Relaxed structures from a DFT study of these cases:
- a 2-atom Ir cluster on bare rutile TiO2(110)
- a single Ir adatom on bare rutile TiO2(110)
- a 3-atom Ir cluster on bare rutile TiO2(110)
- a 4-atom Ir cluster on bare rutile TiO2(110)
- a 5-atom Ir cluster on bare rutile TiO2(110)
- a 6-atom Ir cluster on bare rutile TiO2(110)

They can include metastable forms and reference structures, such as a clean host or a free molecule. Learned potentials proposed many of the starting structures, and made any amorphous part.

A slab (H12Ir3O78Ti36, net moment 1 μB), relaxed in PBEsol with the first 54 atoms held:
129
Lattice="10.9719 0 0 3.3121 10.4601 0 0 0 28.6" pbc="T T F"
H 0.693 0.504 2
H 3.074 2.247 2
H 5.455 3.991 2
H 7.836 5.734 2
H 10.216 7.477 2
H 12.597 9.221 2
H 6.2 1.511 2.433
O 2.484 1.582 2.391
O 4.865 3.325 2.391
H 8.581 3.255 2.433
H 10.962 4.998 2.433
O 7.245 5.068 2.391
H 2.371 6.741 2.433
O 9.626 6.812 2.391
H 4.751 8.485 2.433
O 12.007 8.555 2.391
H 7.132 10.228 2.433
O 3.415 10.298 2.391
O 6.676 0.872 3.001
O 9.057 2.615 3.001
O 11.438 4.358 3.001
O 2.846 6.102 3.001
O 5.227 7.845 3.001
O 7.608 9.588 3.001
Ti 0 0 4.27
Ti 5.486 0 4.27
O 9.032 0.152 4.27
O 4.321 1.591 4.27
Ti 2.381 1.743 4.27
Ti 7.867 1.743 4.27
O 11.413 1.895 4.27
O 6.701 3.335 4.27
Ti 4.761 3.487 4.27
Ti 10.247 3.487 4.27
O 2.821 3.639 4.27
O 9.082 5.078 4.27
Ti 1.656 5.23 4.27
Ti 7.142 5.23 4.27
O 5.202 5.382 4.27
O 11.463 6.822 4.27
Ti 4.037 6.973 4.27
Ti 9.523 6.973 4.27
O 7.583 7.125 4.27
O 2.871 8.565 4.27
Ti 6.417 8.717 4.27
Ti 11.903 8.717 4.27
O 9.964 8.869 4.27
O 5.252 10.308 4.27
O 6.676 0.872 5.538
O 9.057 2.615 5.538
O 11.438 4.358 5.538
O 2.846 6.102 5.538
O 5.227 7.845 5.538
O 7.608 9.588 5.538
O 2.469 1.764 6.322
O 4.729 3.417 6.302
O 7.183 5.257 6.277
O 9.535 6.969 6.306
O 11.916 8.713 6.301
O 14.272 10.444 6.276
Ti 5.903 4.292 7.336
Ti 1.281 0.91 7.377
Ti 10.772 7.784 7.449
O 10.982 2.46 7.499
O 7.128 2.762 7.518
O 9.503 4.522 7.544
O 4.807 5.966 7.501
Ti 8.341 6.062 7.472
O 11.883 6.259 7.521
O 3.287 8.008 7.543
O 9.573 9.42 7.55
Ti 13.143 9.59 7.454
O 5.684 9.733 7.534
O 8.641 0.707 7.562
O 4.756 1 7.553
Ti 9.053 2.647 7.645
O 2.423 4.196 7.616
Ti 11.494 4.3 7.621
Ti 2.892 6.043 7.63
O 7.182 7.664 7.569
Ti 5.206 7.864 7.629
Ti 6.74 0.827 7.654
Ti 7.648 9.509 7.659
Ti 3.667 2.461 7.849
O 2.184 1.714 8.796
O 4.858 3.657 8.754
O 7.218 5.199 8.835
O 11.896 8.714 8.848
O 3.302 10.426 8.815
O 9.547 6.99 8.852
O 6.701 0.891 9.545
O 9.063 2.628 9.544
O 11.394 4.42 9.518
O 2.812 6.173 9.518
O 5.22 7.847 9.541
O 7.633 9.556 9.546
O 4.222 1.709 10.063
Ti 7.226 5.222 10.609
Ti 9.496 7.065 10.635
Ti 11.842 8.798 10.63
Ti 3.326 10.425 10.587
Ti 4.74 3.619 10.677
O 2.73 3.699 10.667
Ti 2.393 1.678 10.79
O 5.317 5.433 10.85
Ti 5.353 0.23 10.859
O 11.403 1.813 10.919
Ti 12.514 5.378 10.87
Ti 6.368 8.619 10.94
O 5.177 10.258 10.926
O 9.066 0.129 10.972
Ti 7.995 1.768 10.981
Ti 10.314 3.494 10.993
O 9.125 5.163 11.003
O 11.411 6.923 11.047
Ti 4.009 6.964 10.989
O 7.614 7.095 10.983
O 2.799 8.57 11.001
O 9.957 8.894 10.95
O 6.764 3.414 11.126
O 6.75 0.868 12.121
O 9.121 2.63 12.085
O 11.594 4.277 12.061
O 2.937 5.856 12.053
O 5.205 7.825 12.072
O 7.53 9.602 12.137
Ir 5.455 2.382 12.561
Ir 3.115 3.434 12.562
Ir 3.613 0.919 12.791

A slab (H12Ir3O78Ti36, net moment 1 μB), relaxed in rev-vdW-DF2 with the first 54 atoms held:
129
Lattice="10.9719 0 0 3.3121 10.4601 0 0 0 28.6" pbc="T T F"
H 0.693 0.504 2
H 3.074 2.247 2
H 5.455 3.991 2
H 7.836 5.734 2
H 10.216 7.477 2
H 12.597 9.221 2
H 6.2 1.511 2.433
O 2.484 1.582 2.391
O 4.865 3.325 2.391
H 8.581 3.255 2.433
H 10.962 4.998 2.433
O 7.245 5.068 2.391
H 2.371 6.741 2.433
O 9.626 6.812 2.391
H 4.751 8.485 2.433
O 12.007 8.555 2.391
H 7.132 10.228 2.433
O 3.415 10.298 2.391
O 6.676 0.872 3.001
O 9.057 2.615 3.001
O 11.438 4.358 3.001
O 2.846 6.102 3.001
O 5.227 7.845 3.001
O 7.608 9.588 3.001
Ti 0 0 4.27
Ti 5.486 0 4.27
O 9.032 0.152 4.27
O 4.321 1.591 4.27
Ti 2.381 1.743 4.27
Ti 7.867 1.743 4.27
O 11.413 1.895 4.27
O 6.701 3.335 4.27
Ti 4.761 3.487 4.27
Ti 10.247 3.487 4.27
O 2.821 3.639 4.27
O 9.082 5.078 4.27
Ti 1.656 5.23 4.27
Ti 7.142 5.23 4.27
O 5.202 5.382 4.27
O 11.463 6.822 4.27
Ti 4.037 6.973 4.27
Ti 9.523 6.973 4.27
O 7.583 7.125 4.27
O 2.871 8.565 4.27
Ti 6.417 8.717 4.27
Ti 11.903 8.717 4.27
O 9.964 8.869 4.27
O 5.252 10.308 4.27
O 6.676 0.872 5.538
O 9.057 2.615 5.538
O 11.438 4.358 5.538
O 2.846 6.102 5.538
O 5.227 7.845 5.538
O 7.608 9.588 5.538
O 2.439 1.75 6.318
O 4.756 3.446 6.319
O 7.171 5.211 6.3
O 9.553 6.958 6.318
O 11.925 8.695 6.318
O 3.339 10.44 6.299
O 8.645 0.697 7.54
Ti 1.281 0.924 7.476
O 11.012 2.45 7.546
Ti 5.891 4.305 7.477
O 4.805 5.94 7.545
Ti 8.327 6.06 7.457
O 7.191 7.666 7.542
Ti 10.737 7.832 7.491
O 9.577 9.407 7.533
Ti 13.153 9.595 7.456
Ti 6.716 0.854 7.632
O 4.759 1.006 7.612
O 7.139 2.752 7.592
O 2.423 4.195 7.603
O 9.5 4.505 7.578
O 11.885 6.255 7.568
O 3.301 8.002 7.577
Ti 7.627 9.552 7.643
O 5.686 9.724 7.592
Ti 3.611 2.579 7.715
Ti 9.074 2.607 7.698
Ti 11.46 4.341 7.66
Ti 2.866 6.085 7.655
Ti 5.241 7.837 7.698
O 2.329 1.705 8.841
O 4.829 3.537 8.841
O 7.18 5.261 8.852
O 9.541 6.98 8.892
O 11.906 8.713 8.892
O 14.257 10.445 8.852
O 6.778 0.765 9.56
O 9.113 2.568 9.593
O 11.402 4.383 9.562
O 2.845 6.151 9.559
O 5.264 7.785 9.591
O 7.688 9.47 9.563
O 4.359 1.557 10.458
Ti 7.186 5.22 10.64
Ti 3.324 10.428 10.64
O 2.825 3.648 10.688
Ti 9.528 6.98 10.688
Ti 11.91 8.727 10.688
Ti 5.503 0.012 10.795
Ti 2.443 1.651 10.894
Ti 4.844 3.415 10.894
O 6.825 3.392 10.898
Ti 12.598 5.301 10.891
O 5.175 10.218 10.893
Ti 7.983 1.76 11.035
O 11.424 1.79 10.987
O 9.134 5.119 11.041
O 5.315 5.352 10.986
O 2.832 8.54 11.038
Ti 6.394 8.629 11.033
O 9.046 0.087 11.087
Ti 10.336 3.461 11.071
Ti 4.06 6.903 11.067
O 11.45 6.855 11.072
O 7.656 7.103 11.084
O 9.991 8.846 11.085
O 6.55 1.074 12.148
O 11.674 4.2 12.133
O 2.941 5.85 12.13
O 9.106 2.618 12.16
O 5.229 7.813 12.157
O 7.464 9.777 12.154
Ir 3.021 3.383 12.704
Ir 3.341 0.934 13.121
Ir 5.259 2.353 13.124

A slab (H12Ir3O78Ti36, net moment 3 μB), relaxed in PBEsol with the first 54 atoms held:
129
Lattice="10.9719 0 0 3.3121 10.4601 0 0 0 28.6" pbc="T T F"
H 0.693 0.504 2
H 3.074 2.247 2
H 5.455 3.991 2
H 7.836 5.734 2
H 10.216 7.477 2
H 12.597 9.221 2
H 6.2 1.511 2.433
O 2.484 1.582 2.391
O 4.865 3.325 2.391
H 8.581 3.255 2.433
H 10.962 4.998 2.433
O 7.245 5.068 2.391
H 2.371 6.741 2.433
O 9.626 6.812 2.391
H 4.751 8.485 2.433
O 12.007 8.555 2.391
H 7.132 10.228 2.433
O 3.415 10.298 2.391
O 6.676 0.872 3.001
O 9.057 2.615 3.001
O 11.438 4.358 3.001
O 2.846 6.102 3.001
O 5.227 7.845 3.001
O 7.608 9.588 3.001
Ti 0 0 4.27
Ti 5.486 0 4.27
O 9.032 0.152 4.27
O 4.321 1.591 4.27
Ti 2.381 1.743 4.27
Ti 7.867 1.743 4.27
O 11.413 1.895 4.27
O 6.701 3.335 4.27
Ti 4.761 3.487 4.27
Ti 10.247 3.487 4.27
O 2.821 3.639 4.27
O 9.082 5.078 4.27
Ti 1.656 5.23 4.27
Ti 7.142 5.23 4.27
O 5.202 5.382 4.27
O 11.463 6.822 4.27
Ti 4.037 6.973 4.27
Ti 9.523 6.973 4.27
O 7.583 7.125 4.27
O 2.871 8.565 4.27
Ti 6.417 8.717 4.27
Ti 11.903 8.717 4.27
O 9.964 8.869 4.27
O 5.252 10.308 4.27
O 6.676 0.872 5.538
O 9.057 2.615 5.538
O 11.438 4.358 5.538
O 2.846 6.102 5.538
O 5.227 7.845 5.538
O 7.608 9.588 5.538
O 0.039 0.002 6.306
O 2.423 1.749 6.327
O 4.752 3.452 6.313
O 7.152 5.21 6.291
O 9.547 6.964 6.3
O 11.929 8.709 6.304
Ti 8.324 6.067 7.429
Ti 13.158 9.597 7.436
O 8.656 0.702 7.526
Ti 1.285 0.908 7.497
Ti 5.913 4.286 7.461
O 9.491 4.508 7.532
O 11.878 6.264 7.531
O 7.184 7.661 7.52
Ti 10.737 7.838 7.459
O 3.303 8.013 7.538
O 9.577 9.405 7.518
Ti 6.708 0.849 7.645
O 4.753 1.01 7.599
O 11.014 2.452 7.553
O 7.13 2.757 7.565
O 2.417 4.199 7.586
Ti 11.439 4.349 7.6
O 4.801 5.938 7.552
Ti 2.864 6.099 7.642
Ti 7.617 9.569 7.601
O 5.682 9.732 7.565
Ti 3.588 2.602 7.666
Ti 9.078 2.594 7.694
Ti 5.246 7.821 7.693
O 4.816 3.509 8.825
O 7.183 5.243 8.82
O 9.54 6.969 8.845
O 11.921 8.713 8.848
O 2.36 1.708 8.868
O 3.308 10.439 8.858
O 6.792 0.784 9.512
O 11.359 4.399 9.492
O 2.825 6.2 9.511
O 7.649 9.467 9.492
O 9.073 2.59 9.559
O 5.235 7.829 9.559
O 4.36 1.522 10.552
O 2.79 3.663 10.556
Ti 7.182 5.233 10.6
Ti 9.526 6.954 10.628
Ti 11.934 8.718 10.63
Ti 3.324 10.445 10.639
Ti 4.84 3.525 10.792
Ti 12.522 5.261 10.775
Ti 8.815 10.319 10.78
Ti 2.388 1.723 10.867
O 6.76 3.397 10.897
O 5.305 5.387 10.908
O 9.048 0.089 11.028
Ti 7.857 1.718 11.018
O 11.418 1.817 10.976
Ti 10.235 3.445 11.016
O 9.098 5.119 10.989
Ti 4.031 6.941 11.019
O 11.45 6.862 10.995
O 7.649 7.095 10.994
O 2.839 8.566 11.021
Ti 6.396 8.682 11.015
O 10.021 8.813 11.003
O 5.203 10.304 10.97
O 11.542 4.293 12.026
O 7.599 9.669 12.026
O 6.473 1 12.068
O 9.047 2.594 12.091
O 2.926 5.842 12.067
O 5.225 7.812 12.091
Ir 4.513 1.733 12.59
Ir 3.023 3.747 12.595
Ir 4.011 2.918 14.584

A slab (H12Ir3O78Ti36, net moment 3 μB), relaxed in rev-vdW-DF2 with the first 54 atoms held:
129
Lattice="10.9719 0 0 3.3121 10.4601 0 0 0 28.6" pbc="T T F"
H 0.693 0.504 2
H 3.074 2.247 2
H 5.455 3.991 2
H 7.836 5.734 2
H 10.216 7.477 2
H 12.597 9.221 2
H 6.2 1.511 2.433
O 2.484 1.582 2.391
O 4.865 3.325 2.391
H 8.581 3.255 2.433
H 10.962 4.998 2.433
O 7.245 5.068 2.391
H 2.371 6.741 2.433
O 9.626 6.812 2.391
H 4.751 8.485 2.433
O 12.007 8.555 2.391
H 7.132 10.228 2.433
O 3.415 10.298 2.391
O 6.676 0.872 3.001
O 9.057 2.615 3.001
O 11.438 4.358 3.001
O 2.846 6.102 3.001
O 5.227 7.845 3.001
O 7.608 9.588 3.001
Ti 0 0 4.27
Ti 5.486 0 4.27
O 9.032 0.152 4.27
O 4.321 1.591 4.27
Ti 2.381 1.743 4.27
Ti 7.867 1.743 4.27
O 11.413 1.895 4.27
O 6.701 3.335 4.27
Ti 4.761 3.487 4.27
Ti 10.247 3.487 4.27
O 2.821 3.639 4.27
O 9.082 5.078 4.27
Ti 1.656 5.23 4.27
Ti 7.142 5.23 4.27
O 5.202 5.382 4.27
O 11.463 6.822 4.27
Ti 4.037 6.973 4.27
Ti 9.523 6.973 4.27
O 7.583 7.125 4.27
O 2.871 8.565 4.27
Ti 6.417 8.717 4.27
Ti 11.903 8.717 4.27
O 9.964 8.869 4.27
O 5.252 10.308 4.27
O 6.676 0.872 5.538
O 9.057 2.615 5.538
O 11.438 4.358 5.538
O 2.846 6.102 5.538
O 5.227 7.845 5.538
O 7.608 9.588 5.538
O 0.038 0.004 6.318
O 2.418 1.751 6.342
O 4.749 3.458 6.328
O 7.149 5.211 6.304
O 9.546 6.964 6.312
O 11.929 8.709 6.315
Ti 8.296 6.102 7.447
O 8.655 0.703 7.544
Ti 1.258 0.943 7.52
Ti 5.885 4.322 7.485
O 7.182 7.662 7.538
Ti 10.71 7.872 7.477
O 9.576 9.407 7.534
Ti 13.131 9.632 7.454
O 4.751 1.013 7.616
O 11.012 2.453 7.574
O 7.129 2.761 7.589
O 2.416 4.2 7.606
Ti 11.417 4.378 7.622
O 9.489 4.509 7.555
O 4.801 5.939 7.575
O 11.877 6.265 7.55
O 3.301 8.014 7.56
Ti 7.594 9.598 7.622
O 5.678 9.735 7.587
Ti 6.688 0.88 7.67
Ti 3.56 2.639 7.689
Ti 9.06 2.621 7.728
Ti 2.843 6.127 7.668
Ti 5.224 7.846 7.728
O 2.358 1.712 8.905
O 4.812 3.508 8.863
O 7.183 5.244 8.854
O 9.54 6.97 8.877
O 11.92 8.712 8.88
O 3.306 10.439 8.892
O 6.783 0.793 9.545
O 11.359 4.404 9.528
O 2.822 6.201 9.548
O 7.646 9.475 9.524
O 9.069 2.596 9.6
O 5.231 7.837 9.599
O 4.359 1.525 10.615
O 2.789 3.667 10.619
Ti 7.178 5.234 10.639
Ti 9.525 6.955 10.667
Ti 11.932 8.718 10.67
Ti 3.323 10.447 10.679
Ti 4.834 3.521 10.846
Ti 12.522 5.26 10.823
Ti 8.812 10.323 10.823
Ti 2.386 1.726 10.918
O 6.757 3.393 10.944
O 11.415 1.823 11.024
O 9.095 5.117 11.034
O 5.296 5.39 10.952
O 11.449 6.862 11.041
O 7.644 7.097 11.037
O 10.019 8.816 11.044
O 5.205 10.304 11.019
O 9.046 0.094 11.072
Ti 7.857 1.716 11.074
Ti 10.231 3.448 11.073
Ti 4.027 6.944 11.077
O 2.84 8.568 11.068
Ti 6.395 8.681 11.071
O 6.487 0.98 12.13
O 11.532 4.304 12.089
O 2.91 5.864 12.133
O 7.604 9.663 12.085
O 9.044 2.597 12.161
O 5.224 7.812 12.162
Ir 4.511 1.734 12.682
Ir 3.025 3.748 12.687
Ir 4.026 2.928 14.694

A slab (H12Ir4O78Ti36), relaxed in r2SCAN+rVV10 with the first 54 atoms held:
130
Lattice="10.9719 0 0 3.3121 10.4601 0 0 0 28.6" pbc="T T F"
H 0.693 0.504 2
H 3.074 2.247 2
H 5.455 3.991 2
H 7.836 5.734 2
H 10.216 7.477 2
H 12.597 9.221 2
H 6.2 1.511 2.433
O 2.484 1.582 2.391
O 4.865 3.325 2.391
H 8.581 3.255 2.433
H 10.962 4.998 2.433
O 7.245 5.068 2.391
H 2.371 6.741 2.433
O 9.626 6.812 2.391
H 4.751 8.485 2.433
O 12.007 8.555 2.391
H 7.132 10.228 2.433
O 3.415 10.298 2.391
O 6.676 0.872 3.001
O 9.057 2.615 3.001
O 11.438 4.358 3.001
O 2.846 6.102 3.001
O 5.227 7.845 3.001
O 7.608 9.588 3.001
Ti 0 0 4.27
Ti 5.486 0 4.27
O 9.032 0.152 4.27
O 4.321 1.591 4.27
Ti 2.381 1.743 4.27
Ti 7.867 1.743 4.27
O 11.413 1.895 4.27
O 6.701 3.335 4.27
Ti 4.761 3.487 4.27
Ti 10.247 3.487 4.27
O 2.821 3.639 4.27
O 9.082 5.078 4.27
Ti 1.656 5.23 4.27
Ti 7.142 5.23 4.27
O 5.202 5.382 4.27
O 11.463 6.822 4.27
Ti 4.037 6.973 4.27
Ti 9.523 6.973 4.27
O 7.583 7.125 4.27
O 2.871 8.565 4.27
Ti 6.417 8.717 4.27
Ti 11.903 8.717 4.27
O 9.964 8.869 4.27
O 5.252 10.308 4.27
O 6.676 0.872 5.538
O 9.057 2.615 5.538
O 11.438 4.358 5.538
O 2.846 6.102 5.538
O 5.227 7.845 5.538
O 7.608 9.588 5.538
O 2.398 1.725 6.301
O 4.779 3.469 6.282
O 7.199 5.233 6.299
O 9.52 6.933 6.3
O 11.931 8.706 6.282
O 3.34 10.449 6.301
Ti 3.622 2.625 7.433
Ti 13.092 9.546 7.434
O 8.633 0.689 7.528
Ti 1.241 0.82 7.469
O 4.748 1.029 7.546
O 11.026 2.435 7.53
O 2.441 4.188 7.528
Ti 6.052 4.386 7.453
O 4.8 5.938 7.522
Ti 10.666 7.779 7.452
O 3.289 7.995 7.546
O 9.565 9.428 7.523
O 5.672 9.746 7.548
Ti 6.681 0.874 7.622
O 7.128 2.748 7.566
O 9.519 4.493 7.596
Ti 2.85 6.109 7.62
O 11.905 6.246 7.567
O 7.18 7.686 7.579
Ti 5.266 7.793 7.621
Ti 7.646 9.559 7.626
Ti 9.103 2.555 7.668
Ti 11.485 4.311 7.67
Ti 8.397 6.029 7.678
O 4.742 3.464 8.816
O 7.086 5.189 8.796
O 9.593 7.025 8.795
O 11.944 8.739 8.816
O 0.013 0.008 8.855
O 2.382 1.743 8.855
O 6.697 0.818 9.546
O 9.125 2.509 9.538
O 11.529 4.271 9.537
O 2.902 6.073 9.547
O 5.181 7.869 9.521
O 7.61 9.649 9.522
O 9.112 5.049 10.392
Ti 10.967 0.033 10.644
Ti 2.365 1.764 10.644
Ti 4.778 3.432 10.597
O 7.588 7.129 10.579
Ti 11.963 8.694 10.597
Ti 7.166 5.178 10.819
Ti 9.577 6.943 10.816
Ti 6.379 8.771 10.825
Ti 7.803 1.63 10.93
O 6.625 3.255 10.852
Ti 10.189 3.572 10.891
Ti 1.791 5.261 10.928
O 5.205 5.275 10.931
O 11.573 6.879 10.853
O 10.076 8.842 10.929
O 9.093 0.13 11.018
O 4.267 1.569 10.999
O 11.434 1.878 11.037
O 2.836 3.582 11.017
Ti 4.118 6.95 11.009
O 2.919 8.617 10.998
O 5.238 10.339 10.999
Ti 8.802 10.377 11.011
O 6.669 0.837 12.083
O 8.894 2.78 12.104
O 11.342 4.568 12.104
O 2.89 6.104 12.082
O 5.471 7.677 12.065
O 7.708 9.304 12.066
Ir 7.787 6.867 12.643
Ir 8.114 4.399 13.086
Ir 10.04 5.806 13.082
Ir 8.333 6.125 14.881

A slab (H12Ir4O78Ti36), relaxed in r2SCAN+rVV10 with the first 54 atoms held:
130
Lattice="10.9719 0 0 3.3121 10.4601 0 0 0 28.6" pbc="T T F"
H 0.693 0.504 2
H 3.074 2.247 2
H 5.455 3.991 2
H 7.836 5.734 2
H 10.216 7.477 2
H 12.597 9.221 2
H 6.2 1.511 2.433
O 2.484 1.582 2.391
O 4.865 3.325 2.391
H 8.581 3.255 2.433
H 10.962 4.998 2.433
O 7.245 5.068 2.391
H 2.371 6.741 2.433
O 9.626 6.812 2.391
H 4.751 8.485 2.433
O 12.007 8.555 2.391
H 7.132 10.228 2.433
O 3.415 10.298 2.391
O 6.676 0.872 3.001
O 9.057 2.615 3.001
O 11.438 4.358 3.001
O 2.846 6.102 3.001
O 5.227 7.845 3.001
O 7.608 9.588 3.001
Ti 0 0 4.27
Ti 5.486 0 4.27
O 9.032 0.152 4.27
O 4.321 1.591 4.27
Ti 2.381 1.743 4.27
Ti 7.867 1.743 4.27
O 11.413 1.895 4.27
O 6.701 3.335 4.27
Ti 4.761 3.487 4.27
Ti 10.247 3.487 4.27
O 2.821 3.639 4.27
O 9.082 5.078 4.27
Ti 1.656 5.23 4.27
Ti 7.142 5.23 4.27
O 5.202 5.382 4.27
O 11.463 6.822 4.27
Ti 4.037 6.973 4.27
Ti 9.523 6.973 4.27
O 7.583 7.125 4.27
O 2.871 8.565 4.27
Ti 6.417 8.717 4.27
Ti 11.903 8.717 4.27
O 9.964 8.869 4.27
O 5.252 10.308 4.27
O 6.676 0.872 5.538
O 9.057 2.615 5.538
O 11.438 4.358 5.538
O 2.846 6.102 5.538
O 5.227 7.845 5.538
O 7.608 9.588 5.538
O 2.437 1.758 6.305
O 4.747 3.45 6.306
O 7.168 5.222 6.28
O 9.547 6.966 6.297
O 11.918 8.703 6.297
O 3.328 10.445 6.279
Ti 1.284 0.913 7.444
Ti 5.901 4.292 7.445
Ti 8.334 6.055 7.439
Ti 13.155 9.584 7.439
O 8.641 0.7 7.531
O 11.008 2.456 7.53
O 7.138 2.754 7.544
O 9.502 4.512 7.543
O 4.8 5.945 7.531
O 11.883 6.258 7.533
O 7.188 7.671 7.532
Ti 10.732 7.837 7.465
O 3.295 8.002 7.542
O 9.573 9.412 7.521
O 5.685 9.725 7.543
Ti 6.704 0.859 7.615
O 4.753 1.012 7.594
O 2.419 4.2 7.583
Ti 11.45 4.346 7.617
Ti 2.864 6.092 7.617
Ti 7.62 9.567 7.614
Ti 3.597 2.596 7.725
Ti 9.076 2.591 7.652
Ti 5.254 7.827 7.652
O 2.321 1.683 8.808
O 4.85 3.536 8.808
O 7.185 5.247 8.808
O 9.544 6.973 8.847
O 11.911 8.706 8.847
O 14.268 10.435 8.808
O 6.752 0.8 9.527
O 9.078 2.6 9.544
O 11.399 4.4 9.527
O 2.83 6.159 9.527
O 5.247 7.828 9.544
O 7.664 9.502 9.527
O 4.337 1.581 10.492
O 2.84 3.626 10.499
Ti 7.171 5.227 10.592
Ti 9.556 6.977 10.639
Ti 11.902 8.695 10.639
Ti 3.318 10.44 10.592
Ti 5.463 0.041 10.779
Ti 1.707 5.17 10.785
Ti 2.393 1.732 10.864
O 11.364 1.8 10.901
O 6.785 3.407 10.89
Ti 4.781 3.481 10.864
O 5.32 5.408 10.9
O 5.17 10.259 10.891
O 9.033 0.084 11.003
Ti 7.924 1.731 10.981
Ti 10.222 3.475 10.978
O 9.116 5.123 10.996
O 11.467 6.828 10.993
Ti 4.065 7.002 10.979
O 7.659 7.112 11.002
O 2.83 8.555 10.997
Ti 6.422 8.666 10.98
O 9.995 8.838 10.998
O 6.557 1.036 12.095
O 9.072 2.606 12.089
O 11.59 4.173 12.095
O 2.988 5.909 12.095
O 5.243 7.835 12.089
O 7.498 9.76 12.095
Ir 3.324 0.963 13.13
Ir 5.231 2.359 13.13
Ir 1.942 2.85 13.136
Ir 3.85 4.247 13.136

A slab (H12Ir4O78Ti36), relaxed in r2SCAN+rVV10 with the first 54 atoms held:
130
Lattice="10.9719 0 0 3.3121 10.4601 0 0 0 28.6" pbc="T T F"
H 0.693 0.504 2
H 3.074 2.247 2
H 5.455 3.991 2
H 7.836 5.734 2
H 10.216 7.477 2
H 12.597 9.221 2
H 6.2 1.511 2.433
O 2.484 1.582 2.391
O 4.865 3.325 2.391
H 8.581 3.255 2.433
H 10.962 4.998 2.433
O 7.245 5.068 2.391
H 2.371 6.741 2.433
O 9.626 6.812 2.391
H 4.751 8.485 2.433
O 12.007 8.555 2.391
H 7.132 10.228 2.433
O 3.415 10.298 2.391
O 6.676 0.872 3.001
O 9.057 2.615 3.001
O 11.438 4.358 3.001
O 2.846 6.102 3.001
O 5.227 7.845 3.001
O 7.608 9.588 3.001
Ti 0 0 4.27
Ti 5.486 0 4.27
O 9.032 0.152 4.27
O 4.321 1.591 4.27
Ti 2.381 1.743 4.27
Ti 7.867 1.743 4.27
O 11.413 1.895 4.27
O 6.701 3.335 4.27
Ti 4.761 3.487 4.27
Ti 10.247 3.487 4.27
O 2.821 3.639 4.27
O 9.082 5.078 4.27
Ti 1.656 5.23 4.27
Ti 7.142 5.23 4.27
O 5.202 5.382 4.27
O 11.463 6.822 4.27
Ti 4.037 6.973 4.27
Ti 9.523 6.973 4.27
O 7.583 7.125 4.27
O 2.871 8.565 4.27
Ti 6.417 8.717 4.27
Ti 11.903 8.717 4.27
O 9.964 8.869 4.27
O 5.252 10.308 4.27
O 6.676 0.872 5.538
O 9.057 2.615 5.538
O 11.438 4.358 5.538
O 2.846 6.102 5.538
O 5.227 7.845 5.538
O 7.608 9.588 5.538
O 2.395 1.728 6.279
O 4.817 3.503 6.305
O 7.127 5.194 6.306
O 9.549 6.966 6.28
O 11.927 8.71 6.298
O 3.327 10.446 6.297
Ti 1.238 0.886 7.438
Ti 3.661 2.663 7.444
Ti 8.274 6.045 7.446
Ti 10.702 7.815 7.438
O 8.642 0.696 7.521
O 4.753 1.01 7.546
O 11.02 2.442 7.532
O 2.416 4.2 7.53
O 9.517 4.498 7.543
O 11.88 6.253 7.541
O 7.18 7.689 7.529
O 3.291 8.001 7.533
O 9.571 9.416 7.53
Ti 13.102 9.594 7.466
O 5.678 9.747 7.542
Ti 6.682 0.864 7.616
Ti 9.072 2.618 7.612
O 7.133 2.757 7.592
O 4.799 5.944 7.583
Ti 2.847 6.102 7.617
Ti 5.235 7.853 7.619
Ti 11.457 4.343 7.651
Ti 5.959 4.365 7.724
Ti 7.627 9.574 7.651
O 2.364 1.718 8.808
O 4.705 3.421 8.807
O 7.234 5.276 8.807
O 9.567 6.99 8.809
O 11.931 8.711 8.848
O 3.322 10.444 8.848
O 6.732 0.793 9.529
O 9.126 2.546 9.529
O 11.46 4.341 9.545
O 2.8 6.145 9.526
O 5.208 7.913 9.524
O 7.627 9.575 9.544
O 6.716 3.328 10.52
O 5.218 5.372 10.467
Ti 2.381 1.73 10.591
Ti 9.548 6.977 10.592
Ti 11.949 8.704 10.64
Ti 3.323 10.422 10.64
Ti 7.874 1.752 10.785
Ti 4.115 6.88 10.782
O 4.242 1.54 10.886
Ti 4.793 3.445 10.86
O 2.776 3.54 10.901
O 9.165 5.146 10.89
Ti 7.181 5.199 10.862
O 7.704 7.149 10.902
O 9.062 0.122 10.996
O 11.414 1.825 10.999
Ti 10.311 3.475 10.98
Ti 12.61 5.218 10.979
O 11.495 6.863 11.001
O 2.874 8.574 10.997
Ti 6.448 8.74 10.979
O 10.043 8.855 11
O 5.215 10.299 10.998
Ti 8.806 10.404 10.979
O 6.573 1.038 12.098
O 8.941 2.769 12.098
O 11.453 4.348 12.089
O 3.005 5.906 12.093
O 5.376 7.647 12.092
O 7.625 9.581 12.089
Ir 4.356 4.554 13.09
Ir 6.257 5.954 13.09
Ir 5.734 2.663 13.178
Ir 7.64 4.065 13.174
